Relaxed point defects in Mg2SnSiN4 (I-42m)

Each is one defect in a periodic cell, named by the atoms that it adds and removes. Nearby atoms may have rearranged, and its site needn't be the most stable one. Unless it was free, the lattice is the bulk crystal's, which may come from another functional.

Mg in place of one N atom (Mg19N35Si9Sn9, charge +2, atomic moments summing to 0.6 μB), loosely relaxed in r2SCAN:
72
Lattice="0 0 -9.4824 -6.767 -6.767 -4.7412 -6.767 6.767 -4.7412" pbc="T T T"
N -12.32 -1.138 -17.751
Mg -10.805 -0.097 -16.738
N -9.955 3.577 -15.317
N -9.961 -1.052 -15.243
Sn -11.334 2.187 -14.471
Sn -11.25 -2.278 -14.186
Si -9.013 0.01 -14.193
Sn -6.769 2.236 -14.195
Si -8.985 -4.516 -14.148
N -5.441 -3.443 -13.199
N -10.062 0.993 -13.201
N -9.968 -3.529 -13.073
N -8.014 -0.978 -13.117
N -5.476 0.995 -13.123
N -8.033 3.513 -13.143
N -7.91 -5.551 -13.011
Mg -6.877 -4.04 -12.002
Mg -11.259 0.039 -11.855
Mg -9.064 2.24 -11.908
Mg -9.082 -2.177 -11.803
Mg -4.467 -2.229 -11.835
Mg -6.736 0.009 -11.848
Mg -4.473 2.239 -11.802
Mg -6.785 4.34 -11.818
Mg -6.578 -6.576 -11.685
N -5.784 -1.265 -10.552
N -7.718 1.31 -10.597
N -7.82 -3.196 -10.503
N -10.321 -1.212 -10.488
N -3.205 1.26 -10.467
N -5.723 3.239 -10.517
Si -6.752 -2.253 -9.453
Si -2.255 -2.255 -9.466
Sn -8.935 0.032 -9.528
Sn -4.534 -0.002 -9.451
Si -11.255 2.274 -9.507
Si -6.75 2.268 -9.47
Sn -9.05 -4.479 -9.443
Si -11.284 -2.214 -9.406
N -5.767 -3.306 -8.468
N -10.199 1.323 -8.469
N -7.739 -1.253 -8.376
N -3.255 -1.265 -8.402
N -5.773 1.293 -8.38
N -7.744 3.268 -8.418
N -10.299 -3.197 -8.33
N -5.773 5.732 -8.319
Mg -4.525 -2.303 -7.172
Mg -6.729 -4.493 -7.116
Mg -8.945 -2.314 -7.061
Mg -6.755 0.028 -7.106
Mg -2.43 -0.017 -7.076
Mg -8.994 2.299 -7.097
Mg -4.53 2.296 -7.06
Mg -6.786 4.462 -7.059
N -3.533 -3.534 -5.871
N -5.453 -0.956 -5.857
N -5.477 -5.478 -5.834
N -0.998 -0.994 -5.795
N -8.031 0.982 -5.812
N -3.531 1.045 -5.776
N -7.978 -3.556 -5.746
N -5.509 3.568 -5.727
Sn -6.756 -6.752 -4.893
Sn -6.729 -2.174 -4.786
Sn -2.32 -2.318 -4.735
Si -4.5 0.017 -4.729
Si -0.132 -0.121 -4.5
N -3.503 -0.977 -3.675
N -1.049 0.996 -3.57
Mg -2.312 -0.019 -2.313
N -1.264 -1.263 -1.072

Mg in place of one Si atom (Mg19N36Si8Sn9, charge -2), relaxed in r2SCAN:
72
Lattice="0 0 -9.4824 -6.767 -6.767 -4.7412 -6.767 6.767 -4.7412" pbc="T T T"
Mg -11.253 0.006 -16.606
N -9.991 -1.006 -15.303
Si -9.032 -0.001 -14.225
N -5.503 -3.504 -13.177
N -8.031 3.504 -13.176
N -8.035 -0.982 -13.14
N -9.991 1.005 -13.146
N -5.5 0.981 -13.139
N -5.509 5.508 -13.15
Mg -6.76 -4.487 -11.865
Mg -4.513 -2.273 -11.857
Mg -6.767 -0.002 -11.854
Mg -9.021 2.27 -11.858
Mg -4.494 2.252 -11.85
Mg -6.774 4.484 -11.864
Mg -9.038 -2.256 -11.85
Mg -11.253 -0.009 -11.843
N -5.627 -5.627 -10.717
N -7.772 -3.225 -10.561
N -3.219 -3.22 -10.573
N -5.785 -1.268 -10.567
N -12.275 1.257 -10.558
N -7.748 1.266 -10.567
N -10.314 3.219 -10.574
N -5.76 3.223 -10.562
N -10.27 -1.265 -10.53
N -3.262 1.264 -10.53
Sn -4.503 -4.503 -9.519
Si -6.767 -2.266 -9.483
Si -2.248 -2.249 -9.497
Sn -9.009 -0.001 -9.483
Sn -4.525 0 -9.483
Si -2.248 2.248 -9.469
Si -6.767 2.264 -9.483
Mg -6.766 6.766 -9.483
Sn -4.502 4.502 -9.447
N -5.762 -3.225 -8.404
N -7.748 -1.267 -8.399
N -3.263 -1.265 -8.436
N -10.272 1.264 -8.435
N -5.786 1.266 -8.399
N -1.258 1.257 -8.409
N -7.774 3.223 -8.405
N -3.22 3.218 -8.392
N -5.627 5.626 -8.251
Mg -6.774 -4.487 -7.101
Mg -9.021 -2.273 -7.109
Mg -4.496 -2.256 -7.116
Mg -6.766 -0.002 -7.112
Mg -2.281 -0.009 -7.123
Mg -9.04 2.253 -7.116
Mg -4.513 2.27 -7.108
Mg -6.76 4.484 -7.102
N -1.139 -1.14 -5.973
N -8.031 -3.504 -5.789
N -5.499 -0.982 -5.826
N -8.034 0.981 -5.827
N -3.542 1.004 -5.82
N -5.503 3.504 -5.79
N -8.024 5.508 -5.816
Si -4.519 -4.519 -4.756
Sn -2.265 -2.265 -4.778
Sn -6.767 -2.242 -4.741
Si -4.502 -0.001 -4.741
Sn -6.767 2.241 -4.742
Sn -2.264 2.264 -4.706
Si -4.519 4.518 -4.728
N -3.542 -1.006 -3.663
N -3.548 3.547 -3.652
N -1.14 1.14 -3.508
Mg -2.281 0.006 -2.36
Sn 0 0 -0.001

Si in place of one N atom (Mg18N35Si10Sn9, charge +1), loosely relaxed in r2SCAN:
72
Lattice="0 0 -9.4824 -6.767 -6.767 -4.7412 -6.767 6.767 -4.7412" pbc="T T T"
Si -11.996 0.578 -15.298
N -10.425 -0.697 -15.214
Sn -6.813 2.242 -14.214
Si -9.08 0.086 -14.145
N -5.58 5.374 -13.316
N -5.478 -3.501 -13.215
N -8.101 -1.027 -13.195
N -5.528 0.998 -13.157
N -8.027 3.566 -13.152
N -9.941 1.046 -12.988
Mg -6.715 -4.519 -11.983
Mg -9.001 -2.33 -11.868
Mg -6.767 -0.026 -11.915
Mg -4.554 2.263 -11.859
Mg -4.535 -2.267 -11.846
Mg -11.296 -0.012 -11.835
Mg -8.963 2.342 -11.811
Mg -6.765 4.553 -11.84
N -7.691 -3.346 -10.56
N -3.182 -3.148 -10.564
N -10.277 -1.33 -10.607
N -5.814 -1.281 -10.57
N -7.68 1.279 -10.637
N -3.289 1.278 -10.569
N -5.799 3.266 -10.55
Sn -8.935 -0.01 -9.666
Si -6.771 -2.27 -9.478
Si -2.227 -2.186 -9.479
Sn -4.539 -0.006 -9.5
Si -6.78 2.252 -9.485
Si -2.292 2.25 -9.502
Sn -4.613 4.457 -9.373
Sn -4.351 -4.3 -9.313
Si -6.893 6.572 -9.272
N -10.179 1.281 -8.618
N -7.81 -1.263 -8.438
N -3.249 -1.226 -8.407
N -5.801 1.249 -8.423
N -1.285 1.271 -8.429
N -7.808 3.191 -8.405
N -3.266 3.227 -8.411
N -5.791 -3.165 -8.335
N -5.853 5.639 -8.216
Mg -11.033 -0.235 -7.749
Mg -9.043 -2.289 -7.154
Mg -6.782 -4.499 -7.117
Mg -4.516 -2.162 -7.092
Mg -6.823 0.02 -7.13
Mg -2.24 -0.007 -7.092
Mg -9.114 2.221 -7.121
Mg -4.517 2.179 -7.127
Mg -6.864 4.39 -7.028
N -3.551 -3.479 -5.877
N -5.521 3.403 -5.866
N -5.526 -5.495 -5.845
N -8.088 -3.484 -5.832
N -5.544 -0.936 -5.828
N -8.114 0.978 -5.809
N -3.513 0.968 -5.811
N -1.068 -1.059 -5.731
Si -4.507 -4.499 -4.831
Sn -6.774 -2.24 -4.784
Si -4.537 4.412 -4.845
Sn -2.341 -2.303 -4.694
Si -4.534 0.01 -4.738
Sn -2.254 2.212 -4.742
N -3.538 3.508 -3.693
N -3.577 -0.988 -3.648
N -1.031 0.968 -3.603
Mg -2.322 -0.011 -2.346
N -1.272 -1.219 -1.086
Sn -0.02 0.016 -0.044

Si in place of one N atom (Mg18N35Si10Sn9, charge +3), loosely relaxed in r2SCAN:
72
Lattice="0 0 -9.4824 -6.767 -6.767 -4.7412 -6.767 6.767 -4.7412" pbc="T T T"
Mg -11.242 0.01 -16.808
N -10.286 -0.909 -15.162
Si -8.963 -4.54 -14.218
Si -8.971 0.016 -14.211
Si -11.476 0.053 -14.219
Sn -6.776 2.255 -14.21
N -10.26 0.903 -13.255
N -5.488 -3.429 -13.196
N -8.069 -0.991 -13.166
N -5.528 0.967 -13.171
N -8.073 3.506 -13.18
N -7.96 -5.484 -13.109
N -12.389 -1.087 -13.127
N -5.517 5.484 -13.147
Mg -6.786 -4.312 -11.938
Mg -4.519 -2.124 -11.923
Mg -6.79 0.016 -11.863
Mg -4.508 2.184 -11.899
Mg -9.131 2.272 -11.926
Mg -6.797 4.478 -11.886
Mg -9.034 -2.249 -11.831
Mg -11.297 -0.026 -11.629
N -3.124 -3.017 -10.675
N -5.81 -1.235 -10.558
N -7.844 1.27 -10.62
N -5.84 3.154 -10.645
N -7.802 5.704 -10.569
N -7.761 -3.239 -10.526
N -10.277 -1.301 -10.513
N -3.226 1.286 -10.548
Sn -4.645 -4.116 -9.868
Si -6.813 -2.187 -9.455
Si -2.198 -2.163 -9.507
Sn -9.039 0.023 -9.494
Sn -4.512 0.015 -9.486
Si -6.845 2.219 -9.524
Sn -4.543 4.113 -9.459
Si -6.931 6.594 -9.424
N -10.289 1.328 -8.452
N -7.722 -5.798 -8.422
N -5.792 -3.148 -8.407
N -7.82 -1.217 -8.379
N -3.212 -1.214 -8.423
N -5.801 1.298 -8.441
N -7.757 3.269 -8.443
N -3.183 3.163 -8.34
Mg -4.497 -2.198 -7.152
Mg -6.734 -4.469 -7.146
Mg -9.06 -2.262 -7.122
Mg -6.782 0.038 -7.133
Mg -2.248 0.024 -7.116
Mg -4.527 2.201 -7.07
Mg -9.045 2.311 -7.125
Mg -6.778 4.459 -7.067
N -3.565 -3.503 -5.872
N -5.496 -0.934 -5.865
N -5.529 -5.458 -5.806
N -8.055 -3.479 -5.82
N -8.092 0.999 -5.82
N -3.493 1 -5.818
N -5.502 3.493 -5.808
N -7.941 5.576 -5.821
Si -4.53 -4.458 -4.776
Sn -6.748 -2.2 -4.813
Si -4.507 0.023 -4.769
Sn -6.74 -6.736 -4.73
Sn -2.337 -2.298 -4.745
Sn -2.266 2.26 -4.742
Si -4.52 4.474 -4.724
N -3.498 -0.933 -3.701
N -3.532 3.501 -3.639
Mg -2.249 -0.002 -2.352

Si in place of one N atom (Mg18N35Si10Sn9, charge +5), loosely relaxed in r2SCAN:
72
Lattice="0 0 -9.4824 -6.767 -6.767 -4.7412 -6.767 6.767 -4.7412" pbc="T T T"
Mg -11.156 -0.084 -16.892
N -10.238 -0.886 -15.165
Si -8.872 0.021 -14.211
Si -11.33 0.145 -14.246
N -12.41 -0.87 -13.312
N -5.491 -3.494 -13.151
N -8.036 -1.001 -13.152
N -10.152 0.944 -13.228
N -5.518 0.98 -13.172
N -8.068 3.505 -13.195
N -5.552 5.483 -13.177
Mg -6.874 -4.355 -11.984
Mg -4.532 -2.172 -11.913
Mg -6.755 0.008 -11.86
Mg -4.525 2.209 -11.906
Mg -9.047 2.287 -11.878
Mg -6.806 4.495 -11.897
Mg -9.027 -2.242 -11.835
Mg -11.269 0.029 -11.629
N -3.171 -3.127 -10.673
N -5.797 -1.273 -10.554
N -7.796 1.271 -10.613
N -5.843 3.196 -10.643
N -7.75 -3.273 -10.535
N -10.271 -1.278 -10.534
N -3.269 1.301 -10.546
Sn -4.513 -4.09 -9.553
Si -6.824 -2.203 -9.479
Si -2.208 -2.19 -9.512
Sn -8.997 0.021 -9.514
Sn -4.535 0.013 -9.488
Sn -0.018 0.012 -9.485
Si -6.819 2.231 -9.518
Si -2.229 2.226 -9.482
Sn -4.5 4.14 -9.515
N -10.258 1.311 -8.453
N -7.741 3.3 -8.453
N -5.843 -3.178 -8.364
N -3.252 -1.268 -8.443
N -7.798 -1.231 -8.394
N -1.256 1.245 -8.397
N -5.801 1.299 -8.437
N -3.197 3.189 -8.342
Mg -6.788 -4.481 -7.085
Mg -9.012 -2.285 -7.147
Mg -4.515 -2.194 -7.103
Mg -6.76 0.022 -7.135
Mg -2.297 0.007 -7.137
Mg -4.533 2.21 -7.091
Mg -9.001 2.276 -7.149
Mg -6.787 4.464 -7.074
N -3.571 -3.53 -5.872
N -5.553 -5.471 -5.796
N -8.069 -3.476 -5.798
N -5.512 -0.962 -5.838
N -1.025 -1.009 -5.835
N -8.041 1.007 -5.831
N -3.52 0.989 -5.827
N -5.49 3.524 -5.843
Si -4.533 -4.493 -4.759
Sn -6.738 -2.235 -4.78
Si -4.521 0.014 -4.764
Sn -2.328 2.289 -4.773
Sn -2.361 -2.318 -4.739
Sn -6.742 2.273 -4.743
Si -4.525 4.5 -4.75
Si -0.342 -0.175 -4.572
N -3.512 -0.96 -3.697
N -1.025 1.026 -3.654
N -3.549 3.538 -3.646
Mg -2.325 0.008 -2.333
N -1.231 -1.217 -1.114

Si in place of one N atom (Mg18N35Si10Sn9, charge -1), loosely relaxed in r2SCAN:
72
Lattice="0 0 -9.4824 -6.767 -6.767 -4.7412 -6.767 6.767 -4.7412" pbc="T T T"
Mg -11.001 -0.236 -16.826
Si -12.626 0.904 -15.578
N -9.899 -1.042 -15.292
Sn -11.301 -2.18 -14.227
Si -8.993 0.004 -14.204
Sn -6.76 2.27 -14.201
Sn -6.75 -6.749 -14.143
N -10.016 -3.475 -13.174
N -5.506 -3.462 -13.23
N -5.492 5.396 -13.209
N -7.979 -0.986 -13.144
N -9.973 0.97 -13.104
N -5.486 1.01 -13.146
N -8.008 3.546 -13.118
Mg -7.002 -4.236 -12.083
Mg -9.067 -2.189 -11.879
Mg -6.714 0 -11.859
Mg -9.001 2.269 -11.858
Mg -4.52 2.299 -11.87
Mg -4.543 -2.295 -11.82
Mg -11.309 0.009 -11.843
Mg -6.759 4.562 -11.794
N -10.3 -1.253 -10.577
N -7.696 1.293 -10.596
N -3.307 1.289 -10.58
N -3.179 -3.179 -10.54
N -7.809 -3.131 -10.549
N -5.761 -1.253 -10.534
N -5.765 3.281 -10.538
Sn -8.972 0.018 -9.569
Sn -8.945 -4.536 -9.486
Sn -4.467 -4.464 -9.493
Si -6.764 -2.224 -9.462
Si -2.218 -2.219 -9.453
Sn -4.495 0.006 -9.46
Si -6.747 2.275 -9.473
Si -2.306 2.277 -9.531
Si -6.927 6.602 -9.295
N -10.233 1.261 -8.488
N -1.374 1.273 -8.468
N -10.243 -3.251 -8.433
N -5.799 -3.203 -8.361
N -7.756 -1.211 -8.402
N -3.221 -1.242 -8.376
N -5.755 1.281 -8.406
N -7.78 3.19 -8.369
N -5.826 5.688 -8.269
Mg -6.755 -4.541 -7.102
Mg -8.957 -2.302 -7.139
Mg -4.498 -2.233 -7.115
Mg -2.203 0.007 -7.052
Mg -6.766 0.054 -7.118
Mg -9.065 2.224 -7.078
Mg -4.467 2.245 -7.128
Mg -6.806 4.44 -7.034
N -3.559 -3.559 -5.854
N -5.474 -0.928 -5.853
N -5.525 -5.525 -5.796
N -8.019 -3.534 -5.838
N -8.021 1.006 -5.794
N -3.485 1 -5.798
N -5.478 3.458 -5.838
N -1.127 -1.126 -5.693
Si -4.532 -4.531 -4.765
Sn -6.753 -2.203 -4.828
Si -4.49 4.459 -4.791
Sn -2.363 -2.362 -4.673
Si -4.491 0.02 -4.731
N -3.575 -1.01 -3.627
N -1.072 0.945 -3.53
Mg -2.323 -0.037 -2.294
N -1.233 -1.234 -1.027

Si in place of one N atom (Mg18N35Si10Sn9, charge +2, atomic moments summing to 0.5 μB), loosely relaxed in r2SCAN:
72
Lattice="0 0 -9.4824 -6.767 -6.767 -4.7412 -6.767 6.767 -4.7412" pbc="T T T"
Mg -11.368 0.072 -16.728
N -10.271 -0.853 -15.149
Sn -6.772 -6.739 -14.207
Si -8.99 -4.527 -14.249
Si -8.905 -0.034 -14.159
Sn -6.771 2.262 -14.223
Si -11.368 0.189 -14.111
N -5.495 -3.445 -13.213
N -7.966 -1.075 -13.189
N -5.522 0.973 -13.179
N -8.075 3.498 -13.186
N -8.008 -5.475 -13.135
N -12.389 -1.016 -13.146
N -10.056 0.723 -13.055
N -5.528 5.489 -13.14
Mg -6.822 -4.324 -11.947
Mg -9.039 -2.23 -11.855
Mg -4.531 -2.136 -11.93
Mg -6.779 0.003 -11.87
Mg -9.115 2.235 -11.923
Mg -4.517 2.188 -11.89
Mg -6.812 4.471 -11.889
Mg -11.293 -0.053 -11.582
N -3.157 -3.041 -10.668
N -5.812 -1.231 -10.553
N -7.819 1.264 -10.601
N -3.235 1.273 -10.568
N -5.834 3.171 -10.629
N -7.825 5.675 -10.579
N -7.792 -3.206 -10.533
N -10.265 -1.315 -10.485
Sn -4.765 -4.115 -9.923
Sn -9.034 -4.492 -9.482
Si -6.839 -2.165 -9.455
Si -2.217 -2.186 -9.516
Sn -9.052 0.038 -9.478
Sn -4.506 0.008 -9.488
Si -6.827 2.219 -9.509
Sn -4.553 4.212 -9.476
N -7.719 -5.798 -8.467
N -5.829 -3.128 -8.41
N -7.831 -1.194 -8.374
N -3.212 -1.223 -8.428
N -10.312 1.313 -8.425
N -5.786 1.291 -8.434
N -3.205 3.197 -8.382
N -7.755 3.254 -8.422
Mg -6.739 -4.492 -7.174
Mg -4.484 -2.228 -7.169
Mg -9.08 -2.226 -7.124
Mg -6.767 0.037 -7.13
Mg -2.256 0.019 -7.115
Mg -4.518 2.226 -7.089
Mg -9.053 2.288 -7.093
Mg -6.773 4.489 -7.087
N -8.066 -3.489 -5.862
N -3.559 -3.532 -5.867
N -5.467 -0.943 -5.888
N -5.544 -5.469 -5.8
N -8.069 0.978 -5.797
N -3.497 1.017 -5.824
N -5.498 3.512 -5.815
N -7.96 5.565 -5.829
Sn -6.712 -2.246 -4.863
Si -4.534 -4.476 -4.769
Si -0.119 -0.108 -4.807
Si -4.502 0.023 -4.779
Sn -2.333 -2.31 -4.741
Si -4.524 4.484 -4.709
N -3.507 -0.942 -3.706
N -3.545 3.503 -3.627
Mg -2.24 -0.003 -2.382

Si in place of one N atom (Mg18N35Si10Sn9, charge +4, atomic moments summing to 0.6 μB), loosely relaxed in r2SCAN:
72
Lattice="0 0 -9.4824 -6.767 -6.767 -4.7412 -6.767 6.767 -4.7412" pbc="T T T"
Mg -11.199 -0.058 -16.857
N -10.266 -0.894 -15.165
Sn -6.764 -6.746 -14.219
Si -8.979 -4.541 -14.222
Si -8.927 0.022 -14.212
Si -11.416 0.102 -14.236
N -5.491 -3.462 -13.165
N -12.4 -0.986 -13.208
N -8.057 -0.994 -13.16
N -10.213 0.928 -13.247
N -5.524 0.976 -13.173
N -8.073 3.5 -13.19
N -5.541 5.473 -13.167
N -7.994 -5.505 -13.121
Mg -6.834 -4.338 -11.958
Mg -4.525 -2.143 -11.92
Mg -6.775 0.014 -11.862
Mg -4.515 2.196 -11.903
Mg -9.095 2.279 -11.901
Mg -6.805 4.478 -11.892
Mg -9.03 -2.248 -11.833
Mg -11.285 0.002 -11.632
N -3.144 -3.065 -10.678
N -5.804 -1.254 -10.556
N -7.823 1.271 -10.615
N -5.839 3.172 -10.641
N -7.798 5.722 -10.574
N -7.751 -3.258 -10.528
N -10.274 -1.289 -10.526
N -3.243 1.291 -10.549
Sn -4.579 -4.089 -9.692
Si -6.82 -2.19 -9.464
Si -2.201 -2.176 -9.508
Sn -9.024 0.025 -9.505
Sn -4.519 0.012 -9.488
Si -6.833 2.224 -9.519
Sn -4.524 4.133 -9.485
N -7.745 -5.772 -8.415
N -5.82 -3.151 -8.374
N -7.815 -1.22 -8.389
N -3.232 -1.243 -8.432
N -10.281 1.318 -8.443
N -5.799 1.294 -8.442
N -7.746 3.284 -8.445
N -3.192 3.176 -8.345
Mg -6.76 -4.475 -7.112
Mg -9.036 -2.276 -7.137
Mg -4.503 -2.194 -7.118
Mg -6.772 0.028 -7.135
Mg -2.273 0.011 -7.125
Mg -4.529 2.202 -7.083
Mg -9.021 2.294 -7.138
Mg -6.779 4.472 -7.078
N -3.566 -3.514 -5.862
N -5.539 -5.465 -5.797
N -8.061 -3.476 -5.809
N -5.507 -0.948 -5.847
N -8.068 1.002 -5.827
N -3.505 0.994 -5.822
N -5.495 3.507 -5.833
N -7.969 5.562 -5.837
Si -4.533 -4.473 -4.762
Sn -6.745 -2.217 -4.793
Si -4.513 0.018 -4.765
Sn -2.292 2.269 -4.756
Sn -2.342 -2.302 -4.739
Si -0.227 -0.157 -4.656
Sn -6.761 2.264 -4.741
Si -4.523 4.485 -4.742
N -3.503 -0.944 -3.698
N -3.54 3.516 -3.648
Mg -2.277 0.003 -2.348

Sn in place of one N atom (Mg18N35Si9Sn10, charge +1), loosely relaxed in r2SCAN:
72
Lattice="0 0 -9.4824 -6.767 -6.767 -4.7412 -6.767 6.767 -4.7412" pbc="T T T"
Sn -12.339 0.917 -15.54
N -10.165 -0.906 -15.283
Sn -6.754 -6.753 -14.204
Si -9.051 0.03 -14.192
Sn -6.798 2.24 -14.217
N -5.488 -3.462 -13.263
N -8.05 -1.029 -13.181
N -5.514 1 -13.157
N -5.556 5.368 -13.248
N -8.021 3.547 -13.142
N -9.942 0.994 -13.033
Mg -7.013 -4.221 -12.235
Mg -9.059 -2.259 -11.865
Mg -6.737 -0.033 -11.903
Mg -4.563 2.273 -11.861
Mg -4.544 -2.301 -11.832
Mg -11.307 -0.007 -11.841
Mg -8.956 2.295 -11.824
Mg -6.786 4.531 -11.815
N -3.138 -3.128 -10.566
N -10.294 -1.303 -10.584
N -5.802 -1.294 -10.554
N -7.664 1.278 -10.629
N -3.324 1.277 -10.579
N -7.715 -3.332 -10.544
N -5.791 3.273 -10.542
Sn -8.934 0.008 -9.65
Si -11.284 2.241 -9.557
Si -6.762 -2.267 -9.458
Si -2.189 -2.178 -9.474
Sn -4.53 -0.017 -9.483
Si -2.322 2.245 -9.529
Si -6.761 2.258 -9.477
Sn -4.574 4.494 -9.427
Sn -4.291 -4.263 -9.28
Si -6.977 6.552 -9.231
N -10.2 1.259 -8.569
N -1.363 1.234 -8.464
N -7.806 -1.259 -8.433
N -3.235 -1.245 -8.4
N -5.781 1.255 -8.42
N -7.796 3.178 -8.386
N -3.256 3.244 -8.415
N -5.794 -3.16 -8.302
N -5.835 5.663 -8.26
Mg -10.891 -0.359 -7.655
Mg -6.775 -4.531 -7.103
Mg -9.009 -2.306 -7.118
Mg -4.495 -2.174 -7.081
Mg -6.808 0.034 -7.147
Mg -2.245 -0.019 -7.072
Mg -9.095 2.214 -7.1
Mg -4.5 2.194 -7.128
Mg -6.835 4.406 -7.034
N -3.552 -3.533 -5.881
N -5.51 -0.907 -5.86
N -5.505 3.418 -5.857
N -5.526 -5.519 -5.826
N -8.061 -3.519 -5.827
N -8.079 0.975 -5.812
N -3.501 0.979 -5.801
N -1.117 -1.106 -5.698
Sn -6.757 -2.195 -4.853
Si -4.535 4.422 -4.82
Sn -2.372 -2.358 -4.672
Si -4.517 0.014 -4.732
Sn -2.263 2.21 -4.709
N -3.527 3.522 -3.678
N -3.59 -1.01 -3.638
N -1.089 0.949 -3.545
Mg -2.35 -0.042 -2.302
N -1.224 -1.209 -1.061

Sn in place of one N atom (Mg18N35Si9Sn10, charge +3), loosely relaxed in r2SCAN:
72
Lattice="0 0 -9.4824 -6.767 -6.767 -4.7412 -6.767 6.767 -4.7412" pbc="T T T"
Sn -11.792 0.65 -15.746
N -10.164 -0.871 -15.283
Sn -6.762 -6.739 -14.177
Si -9.021 0.078 -14.168
Sn -6.811 2.278 -14.21
N -8.067 -0.991 -13.155
N -5.571 5.392 -13.224
N -10.003 -3.514 -13.13
N -5.502 -3.519 -13.096
N -9.983 1.049 -13.064
N -5.522 1.047 -13.144
N -8.043 3.578 -13.149
Mg -6.967 -4.312 -11.975
Mg -6.758 0.024 -11.885
Mg -9.058 -2.226 -11.844
Mg -4.539 -2.215 -11.808
Mg -11.302 0.045 -11.847
Mg -9.009 2.344 -11.827
Mg -4.551 2.292 -11.843
Mg -6.797 4.521 -11.826
N -3.129 -3.062 -10.594
N -10.32 -1.248 -10.559
N -7.724 1.338 -10.605
N -3.272 1.308 -10.555
N -7.784 -3.232 -10.517
N -5.831 -1.24 -10.539
N -12.281 1.245 -10.516
N -5.796 3.277 -10.537
Sn -8.944 0.066 -9.641
Si -6.797 -2.217 -9.457
Si -2.193 -2.133 -9.481
Sn -4.53 0.016 -9.482
Si -2.266 2.236 -9.462
Si -6.77 2.288 -9.456
Sn -4.307 -4.201 -9.37
Sn -4.537 4.453 -9.441
N -7.763 -5.762 -8.434
N -10.306 -3.14 -8.383
N -7.849 -1.216 -8.397
N -3.266 -1.238 -8.395
N -1.312 1.242 -8.362
N -5.801 1.268 -8.413
N -7.806 3.224 -8.383
N -5.791 5.781 -8.409
N -5.809 -3.165 -8.339
N -10.372 1.157 -8.317
Mg -10.523 -0.912 -7.832
Mg -6.705 -4.556 -7.101
Mg -8.804 -2.464 -7.094
Mg -4.516 -2.201 -7.052
Mg -6.797 0.039 -7.1
Mg -2.303 -0.012 -7.073
Mg -4.521 2.211 -7.135
Mg -9.064 2.258 -7.071
Mg -6.833 4.493 -7.082
N -5.54 3.458 -5.897
N -3.582 -3.574 -5.768
N -1.149 -1.105 -5.763
N -5.516 -0.947 -5.796
N -8.068 1.01 -5.796
N -3.535 1.018 -5.79
N -7.96 -3.574 -5.746
Si -4.598 4.44 -4.868
Si -4.569 -4.549 -4.7
Sn -6.74 -2.221 -4.727
Si -4.535 0.043 -4.713
Sn -2.3 2.28 -4.744
Sn -2.398 -2.326 -4.645
Si -0.257 -0.238 -4.61
N -3.574 -0.951 -3.621
Mg -2.296 0.025 -2.33
N -1.215 -1.16 -1.07

Sn in place of one N atom (Mg18N35Si9Sn10, charge +5), loosely relaxed in r2SCAN:
72
Lattice="0 0 -9.4824 -6.767 -6.767 -4.7412 -6.767 6.767 -4.7412" pbc="T T T"
Mg -10.917 -0.326 -17.09
N -10.158 -0.908 -15.24
Sn -11.67 0.581 -14.68
Si -8.828 4.634 -14.337
Sn -6.807 -2.251 -14.206
Si -8.954 0.042 -14.218
N -12.522 -0.911 -13.265
N -10.152 1.096 -13.258
N -5.503 -3.529 -13.169
N -8.044 3.523 -13.217
N -5.576 5.441 -13.207
N -8.101 -0.968 -13.125
N -5.497 1 -13.13
Mg -6.819 -4.429 -11.924
Mg -4.542 -2.243 -11.902
Mg -6.74 -0.015 -11.873
Mg -4.521 2.245 -11.861
Mg -6.785 4.49 -11.866
Mg -9.038 -2.274 -11.829
Mg -11.284 0.028 -11.772
Mg -8.959 2.286 -11.836
N -3.062 -3.056 -10.727
N -10.306 -1.267 -10.574
N -5.799 -1.319 -10.558
N -7.725 1.276 -10.62
N -5.798 3.235 -10.587
N -7.756 -3.306 -10.531
N -3.284 1.26 -10.517
Sn -8.963 0.014 -9.597
Si -6.832 -2.241 -9.479
Sn -4.573 -0.007 -9.503
Si -6.773 2.245 -9.501
Si -2.263 2.213 -9.455
Sn -4.496 4.304 -9.48
Sn -4.098 -3.63 -9.121
N -3.284 -1.399 -8.475
N -10.239 1.289 -8.501
N -7.82 -1.243 -8.419
N -1.276 1.224 -8.367
N -5.81 1.254 -8.42
N -3.229 3.202 -8.353
N -7.745 3.263 -8.434
N -5.857 -3.148 -8.298
Mg -9.012 2.243 -7.151
Mg -6.798 -4.516 -7.087
Mg -8.979 -2.332 -7.134
Mg -6.811 0.012 -7.126
Mg -2.309 -0.044 -7.13
Mg -4.534 2.188 -7.118
Mg -6.765 4.456 -7.086
Mg -4.594 -2.112 -6.944
N -3.571 -3.537 -5.901
N -5.496 3.481 -5.864
N -5.522 -5.483 -5.838
N -8.073 -3.523 -5.78
N -1.099 -1.074 -5.812
N -5.602 -0.931 -5.756
N -3.546 0.948 -5.834
N -8.056 1.009 -5.821
Si -4.537 -4.516 -4.786
Sn -6.732 2.234 -4.754
Sn -2.351 2.265 -4.786
Si -4.542 4.473 -4.795
Sn -6.727 -6.699 -4.725
Sn -2.386 -2.375 -4.703
Si -4.541 0.009 -4.726
Si -0.48 -0.305 -4.473
N -3.537 -0.994 -3.679
N -3.553 3.548 -3.663
N -1.081 1.008 -3.646
Mg -2.36 -0.001 -2.314
N -1.138 -1.134 -1.136
